Relaxed structures from a DFT study of Hf2P (Pnnm)

They can include metastable forms and reference structures, such as a clean host or a free molecule. Learned potentials proposed many of the starting structures, and made any amorphous part.

A crystal (Hf2P), relaxed in rev-vdW-DF2:
{"group": "Pnnm", "cell": {"a": 12.217, "b": 15.019, "c": 3.588}, "sites": [["Hf", "4g", 0.0258, 0.8938, 0], ["Hf", "4g", 0.0876, 0.424, 0], ["Hf", "4g", 0.097, 0.2541, 0.5], ["Hf", "4g", 0.1167, 0.5838, 0.5], ["Hf", "4g", 0.1593, 0.0224, 0.5], ["Hf", "4g", 0.1875, 0.7911, 0.5], ["P", "4g", 0.0577, 0.7116, 0], ["P", "4g", 0.1875, 0.1501, 0], ["P", "4g", 0.2447, 0.4097, 0.5]]}
